Relaxed structures from a DFT study of W((CH3)3CN)(N(CH3)2)2 adsorbed on W(110)

They can include metastable forms and reference structures, such as a clean host or a free molecule. Learned potentials proposed many of the starting structures, and made any amorphous part.

A slab (C8H21N3W101), relaxed in rev-vdW-DF2 with the first 50 atoms held:
133
Lattice="13.7347 0 0 -4.5782 12.9492 0 0 0 25" pbc="T T F"
W 0 0 6
W 2.747 0 6
W 5.494 0 6
W 8.241 0 6
W 10.988 0 6
W -0.916 2.59 6
W 1.831 2.59 6
W 4.578 2.59 6
W 7.325 2.59 6
W 10.072 2.59 6
W -1.831 5.18 6
W 0.916 5.18 6
W 3.663 5.18 6
W 6.41 5.18 6
W 9.156 5.18 6
W -2.747 7.769 6
W 0 7.769 6
W 2.747 7.769 6
W 5.494 7.769 6
W 8.241 7.769 6
W -3.663 10.359 6
W -0.916 10.359 6
W 1.831 10.359 6
W 4.578 10.359 6
W 7.325 10.359 6
W 0.916 1.295 8.243
W 3.663 1.295 8.243
W 6.41 1.295 8.243
W 9.157 1.295 8.243
W 11.903 1.295 8.243
W 0 3.885 8.243
W 2.747 3.885 8.243
W 5.494 3.885 8.243
W 8.241 3.885 8.243
W 10.988 3.885 8.243
W -0.916 6.475 8.243
W 1.831 6.475 8.243
W 4.578 6.475 8.243
W 7.325 6.475 8.243
W 10.072 6.475 8.243
W -1.831 9.064 8.243
W 0.916 9.064 8.243
W 3.663 9.064 8.243
W 6.409 9.064 8.243
W 9.157 9.064 8.243
W -2.747 11.654 8.243
W 0 11.654 8.243
W 2.747 11.654 8.243
W 5.494 11.654 8.243
W 8.241 11.654 8.243
W 1.85 2.618 10.438
W 2.737 0.007 10.491
W 5.494 0 10.476
W 8.245 0 10.477
W -0.905 2.588 10.494
W 4.588 2.588 10.484
W 7.327 2.591 10.481
W 10.092 2.579 10.499
W 0.911 5.191 10.486
W 3.669 5.189 10.489
W 6.412 5.178 10.49
W 9.161 5.177 10.49
W 11.903 5.176 10.487
W -2.745 7.766 10.487
W -0.003 7.771 10.485
W 2.746 7.772 10.491
W 5.494 7.766 10.489
W 8.246 7.768 10.488
W -0.934 10.368 10.495
W 1.825 10.359 10.478
W 4.573 10.357 10.482
W 7.314 10.357 10.487
W 10.059 10.359 10.491
W 6.422 12.946 10.516
W 9.15 12.937 10.511
W 3.7 1.311 12.628
W 6.428 1.301 12.649
W 9.141 1.322 12.63
W 2.75 3.898 12.618
W -1.831 9.045 12.649
W 3.644 9.04 12.646
W 6.405 9.037 12.629
W 9.148 9.052 12.641
W 2.712 11.649 12.628
W 0.021 11.654 12.639
W 0.973 1.356 12.662
W -0.016 3.91 12.651
W 5.505 3.895 12.662
W 8.242 3.89 12.658
W 10.997 3.858 12.662
W -0.92 6.479 12.66
W 1.831 6.48 12.662
W 4.584 6.47 12.67
W 7.322 6.464 12.663
W 10.075 6.457 12.658
W 0.908 9.059 12.651
W 5.433 11.635 12.664
W 8.262 11.627 12.732
W 11.892 1.265 12.824
W -2.721 11.644 12.809
N 7.622 12.915 14.517
H 4.849 12.492 14.638
W 0.407 0.218 14.781
H 5.759 10.869 14.807
N -2.579 11.779 15.027
H 3.437 0.397 15.235
H -0.465 11.683 15.31
C 5.5 11.844 15.287
H 0.51 3.245 15.372
H 9.91 10.097 15.403
H -2.074 9.795 15.591
C -1.327 12.325 15.595
H 10.403 1.594 15.745
C 6.76 12.579 15.714
C -2.883 10.532 15.76
H 7.784 10.701 16.139
H 4.848 11.58 16.133
N 0.783 1.387 16.345
C 0.816 2.848 16.349
C 10.969 0.937 16.424
H 1.835 3.221 16.57
H 11.876 1.473 16.74
C 7.511 11.631 16.661
H -1.376 12.344 16.699
H -2.952 10.723 16.849
H 0.13 3.247 17.121
H 8.421 12.096 17.067
H 10.351 0.729 17.311
H 6.868 11.37 17.515
C 1.104 0.896 17.683
H -3.431 12.749 17.715
H 2.084 1.287 18.018
H 0.345 1.231 18.417

A slab (C8H21N3W101), relaxed in rev-vdW-DF2 with the first 50 atoms held:
133
Lattice="13.7347 0 0 -4.5782 12.9492 0 0 0 25" pbc="T T F"
W 0 0 6
W 2.747 0 6
W 5.494 0 6
W 8.241 0 6
W 10.988 0 6
W -0.916 2.59 6
W 1.831 2.59 6
W 4.578 2.59 6
W 7.325 2.59 6
W 10.072 2.59 6
W -1.831 5.18 6
W 0.916 5.18 6
W 3.663 5.18 6
W 6.41 5.18 6
W 9.156 5.18 6
W -2.747 7.769 6
W 0 7.769 6
W 2.747 7.769 6
W 5.494 7.769 6
W 8.241 7.769 6
W -3.663 10.359 6
W -0.916 10.359 6
W 1.831 10.359 6
W 4.578 10.359 6
W 7.325 10.359 6
W 0.916 1.295 8.243
W 3.663 1.295 8.243
W 6.41 1.295 8.243
W 9.157 1.295 8.243
W 11.903 1.295 8.243
W 0 3.885 8.243
W 2.747 3.885 8.243
W 5.494 3.885 8.243
W 8.241 3.885 8.243
W 10.988 3.885 8.243
W -0.916 6.475 8.243
W 1.831 6.475 8.243
W 4.578 6.475 8.243
W 7.325 6.475 8.243
W 10.072 6.475 8.243
W -1.831 9.064 8.243
W 0.916 9.064 8.243
W 3.663 9.064 8.243
W 6.409 9.064 8.243
W 9.157 9.064 8.243
W -2.747 11.654 8.243
W 0 11.654 8.243
W 2.747 11.654 8.243
W 5.494 11.654 8.243
W 8.241 11.654 8.243
W 0.019 0.028 10.438
W 5.496 0.001 10.481
W 10.998 -0.001 10.494
W -0.921 2.601 10.486
W 1.838 2.6 10.489
W 4.581 2.588 10.49
W 7.329 2.588 10.49
W 10.071 2.586 10.487
W 0.915 5.182 10.491
W 3.663 5.176 10.489
W 6.415 5.178 10.488
W 9.158 5.177 10.487
W 11.901 5.182 10.485
W -0.007 7.769 10.478
W 2.741 7.767 10.482
W 5.483 7.767 10.487
W 8.227 7.77 10.491
W 10.969 7.778 10.496
W 7.318 10.348 10.511
W -0.916 10.36 10.476
W 1.835 10.359 10.477
W 4.59 10.356 10.516
W 10.062 10.366 10.491
W -1.822 12.948 10.484
W 3.682 12.938 10.499
W 0.918 1.309 12.618
W 4.573 6.447 12.629
W 1.813 6.45 12.646
W 7.317 6.462 12.641
W 10.072 6.456 12.649
W -1.811 9.065 12.639
W 0.88 9.059 12.628
W -2.71 11.67 12.628
W 0.018 11.661 12.649
W 2.731 11.682 12.629
W 3.673 1.305 12.662
W 6.41 1.3 12.657
W 9.165 1.268 12.662
W 11.887 1.32 12.651
W -0.001 3.89 12.662
W 2.752 3.88 12.67
W 5.491 3.874 12.663
W 8.244 3.868 12.658
W 10.983 3.889 12.66
W -0.924 6.469 12.651
W 3.601 9.045 12.663
W 6.43 9.038 12.732
W 8.298 11.715 12.662
W 9.182 9.054 12.81
W 5.482 11.625 12.823
N 5.788 10.328 14.517
H 3.014 9.9 14.634
H 3.929 8.28 14.808
W 7.729 10.58 14.782
N 9.319 9.189 15.028
H -2.975 10.753 15.238
H -2.304 9.088 15.322
C 3.666 9.256 15.286
H 12.428 0.661 15.364
H 8.069 7.51 15.401
H 9.818 7.205 15.597
C -3.165 9.733 15.601
C 4.924 9.995 15.713
H 3.984 11.958 15.732
C 9.01 7.943 15.762
H 3.013 8.992 16.131
H 5.948 8.121 16.15
C 12.727 0.264 16.343
N 8.106 11.753 16.342
C 4.551 11.305 16.416
H 0.012 0.631 16.568
C 5.673 9.053 16.666
H -3.22 9.756 16.705
H 5.457 11.845 16.73
H 8.936 8.136 16.85
H 12.04 0.67 17.111
H 6.581 9.521 17.073
H 3.932 11.102 17.302
H 5.028 8.796 17.52
H 8.456 10.167 17.718
C 8.417 11.264 17.683
H 9.397 11.651 18.023
H 7.657 11.604 18.412

A slab (C8H21N3W101), relaxed in rev-vdW-DF2 with the first 50 atoms held:
133
Lattice="13.7347 0 0 -4.5782 12.9492 0 0 0 25" pbc="T T F"
W 0 0 6
W 2.747 0 6
W 5.494 0 6
W 8.241 0 6
W 10.988 0 6
W -0.916 2.59 6
W 1.831 2.59 6
W 4.578 2.59 6
W 7.325 2.59 6
W 10.072 2.59 6
W -1.831 5.18 6
W 0.916 5.18 6
W 3.663 5.18 6
W 6.41 5.18 6
W 9.156 5.18 6
W -2.747 7.769 6
W 0 7.769 6
W 2.747 7.769 6
W 5.494 7.769 6
W 8.241 7.769 6
W -3.663 10.359 6
W -0.916 10.359 6
W 1.831 10.359 6
W 4.578 10.359 6
W 7.325 10.359 6
W 0.916 1.295 8.243
W 3.663 1.295 8.243
W 6.41 1.295 8.243
W 9.157 1.295 8.243
W 11.903 1.295 8.243
W 0 3.885 8.243
W 2.747 3.885 8.243
W 5.494 3.885 8.243
W 8.241 3.885 8.243
W 10.988 3.885 8.243
W -0.916 6.475 8.243
W 1.831 6.475 8.243
W 4.578 6.475 8.243
W 7.325 6.475 8.243
W 10.072 6.475 8.243
W -1.831 9.064 8.243
W 0.916 9.064 8.243
W 3.663 9.064 8.243
W 6.409 9.064 8.243
W 9.157 9.064 8.243
W -2.747 11.654 8.243
W 0 11.654 8.243
W 2.747 11.654 8.243
W 5.494 11.654 8.243
W 8.241 11.654 8.243
W 4.597 10.388 10.438
W 8.236 0.011 10.486
W 10.994 0.01 10.489
W -0.916 2.586 10.489
W 1.836 2.589 10.488
W 4.58 2.587 10.487
W 7.322 2.592 10.485
W 10.071 2.592 10.491
W 0.904 5.178 10.487
W 3.649 5.18 10.492
W 6.391 5.188 10.496
W 9.149 5.179 10.478
W 11.898 5.177 10.482
W -2.743 7.769 10.477
W 0.012 7.766 10.516
W 2.74 7.758 10.511
W 5.483 7.777 10.491
W 8.24 7.77 10.476
W -0.896 10.348 10.499
W -3.661 10.361 10.481
W 1.842 10.358 10.494
W 7.335 10.358 10.484
W -4.575 12.948 10.49
W -1.827 12.947 10.49
W 0.915 12.946 10.487
W -0.005 3.857 12.629
W 2.739 3.873 12.642
W 5.494 3.867 12.649
W 10.969 3.86 12.646
W 7.345 6.475 12.639
W 10.036 6.469 12.628
W -1.847 9.092 12.629
W 6.446 9.081 12.628
W 9.174 9.071 12.649
W 5.496 11.668 12.618
W 0.912 1.284 12.663
W 3.665 1.278 12.658
W 6.405 1.3 12.66
W 9.156 1.301 12.662
W 11.908 1.29 12.67
W 8.232 3.88 12.651
W 1.851 6.448 12.732
W -0.977 6.455 12.663
W 3.719 9.126 12.661
W 0.008 11.628 12.662
W -2.746 11.66 12.657
W 2.731 11.68 12.651
W 8.252 11.665 12.662
W 4.603 6.465 12.811
W 0.902 9.036 12.822
N 1.207 7.741 14.517
H -1.567 7.307 14.631
H -0.647 5.691 14.811
W 3.148 7.993 14.781
N 4.737 6.603 15.03
H 6.179 8.167 15.239
H 6.849 6.501 15.324
C -0.913 6.667 15.286
H 3.487 4.924 15.403
H 3.242 11.025 15.36
H 5.235 4.619 15.601
C 5.988 7.147 15.603
C 0.341 7.412 15.712
H -0.604 9.372 15.721
C 4.427 5.358 15.764
H -1.567 6.404 16.131
H 1.37 5.542 16.161
N 3.521 9.171 16.339
C 3.551 10.632 16.337
C -0.037 8.724 16.408
H 4.57 11.008 16.555
C 1.091 6.477 16.672
H 5.933 7.171 16.707
H 0.866 9.267 16.723
H 4.352 5.551 16.852
H 1.996 6.949 17.078
H 2.866 11.033 17.11
H -0.658 8.522 17.294
H 0.445 6.222 17.526
H 3.883 7.59 17.717
C 3.839 8.687 17.68
H 4.819 9.078 18.015
H 3.08 9.024 18.411

A slab (C8H21N3W101), relaxed in rev-vdW-DF2 with the first 50 atoms held:
133
Lattice="13.7347 0 0 -4.5782 12.9492 0 0 0 25" pbc="T T F"
W 0 0 6
W 2.747 0 6
W 5.494 0 6
W 8.241 0 6
W 10.988 0 6
W -0.916 2.59 6
W 1.831 2.59 6
W 4.578 2.59 6
W 7.325 2.59 6
W 10.072 2.59 6
W -1.831 5.18 6
W 0.916 5.18 6
W 3.663 5.18 6
W 6.41 5.18 6
W 9.156 5.18 6
W -2.747 7.769 6
W 0 7.769 6
W 2.747 7.769 6
W 5.494 7.769 6
W 8.241 7.769 6
W -3.663 10.359 6
W -0.916 10.359 6
W 1.831 10.359 6
W 4.578 10.359 6
W 7.325 10.359 6
W 0.916 1.295 8.243
W 3.663 1.295 8.243
W 6.41 1.295 8.243
W 9.157 1.295 8.243
W 11.903 1.295 8.243
W 0 3.885 8.243
W 2.747 3.885 8.243
W 5.494 3.885 8.243
W 8.241 3.885 8.243
W 10.988 3.885 8.243
W -0.916 6.475 8.243
W 1.831 6.475 8.243
W 4.578 6.475 8.243
W 7.325 6.475 8.243
W 10.072 6.475 8.243
W -1.831 9.064 8.243
W 0.916 9.064 8.243
W 3.663 9.064 8.243
W 6.409 9.064 8.243
W 9.157 9.064 8.243
W -2.747 11.654 8.243
W 0 11.654 8.243
W 2.747 11.654 8.243
W 5.494 11.654 8.243
W 8.241 11.654 8.243
W 6.386 12.921 10.433
W 2.728 0.019 10.501
W 5.49 0.003 10.486
W 8.228 -0.001 10.485
W 13.723 0.008 10.489
W -0.906 2.598 10.513
W 1.819 2.603 10.499
W 4.581 2.59 10.488
W 7.329 2.592 10.489
W 10.074 2.58 10.496
W -1.826 5.17 10.508
W 0.921 5.191 10.477
W 3.667 5.176 10.488
W 6.415 5.176 10.49
W 9.175 5.165 10.502
W -2.746 7.767 10.481
W 0 7.779 10.48
W 2.752 7.773 10.488
W 5.498 7.766 10.49
W 8.244 7.764 10.485
W 4.57 10.348 10.486
W 7.329 10.347 10.481
W -3.662 10.361 10.48
W -0.919 10.368 10.481
W 1.828 10.361 10.491
W 11.863 1.208 12.635
W 3.679 1.303 12.647
W 2.75 3.899 12.641
W -0.912 6.535 12.636
W 1.854 6.485 12.625
W 10.063 6.481 12.645
W -1.838 9.096 12.64
W 0.93 9.088 12.645
W 8.242 11.607 12.625
W -2.751 11.651 12.641
W 5.483 11.653 12.619
W 6.403 1.3 12.661
W 9.133 1.295 12.652
W 0.014 3.908 12.719
W 5.51 3.888 12.657
W 8.271 3.883 12.66
W 4.591 6.481 12.663
W 7.329 6.471 12.658
W 9.159 9.047 12.655
W 3.667 9.063 12.667
W 6.405 9.053 12.658
W -0.003 11.665 12.652
W 2.739 11.654 12.662
W 11.021 3.894 12.815
W 0.917 1.321 12.855
N -1.392 3.996 14.576
H -1.267 6.869 14.714
W 12.75 2.097 14.803
N 0.978 1.277 15.075
H 0.334 6.053 15.153
H -3.959 12.13 15.235
H 10.365 5.87 15.258
H 1.786 3.232 15.355
C -0.704 6.238 15.462
H 6.14 12.063 15.501
H 2.936 1.896 15.616
H 7.906 11.874 15.563
H -2.337 12.662 15.728
C 1.888 2.218 15.767
C -1.455 4.948 15.761
C -3.41 12.925 15.754
N 11.76 0.87 16.008
C 7.06 12.377 16.044
H 9.663 1.143 16.072
C 10.822 5.296 16.083
H 10.196 4.406 16.232
H -0.687 6.903 16.341
C 10.573 1.465 16.619
H 10.603 2.561 16.586
H 0.834 0.028 16.807
H 0.291 4.16 16.817
H 1.676 2.229 16.853
C -0.783 4.311 16.992
H 10.776 5.916 16.992
H 6.979 12.016 17.087
H 12.501 3.347 17.276
H 10.481 1.153 17.675
H -0.889 4.984 17.856
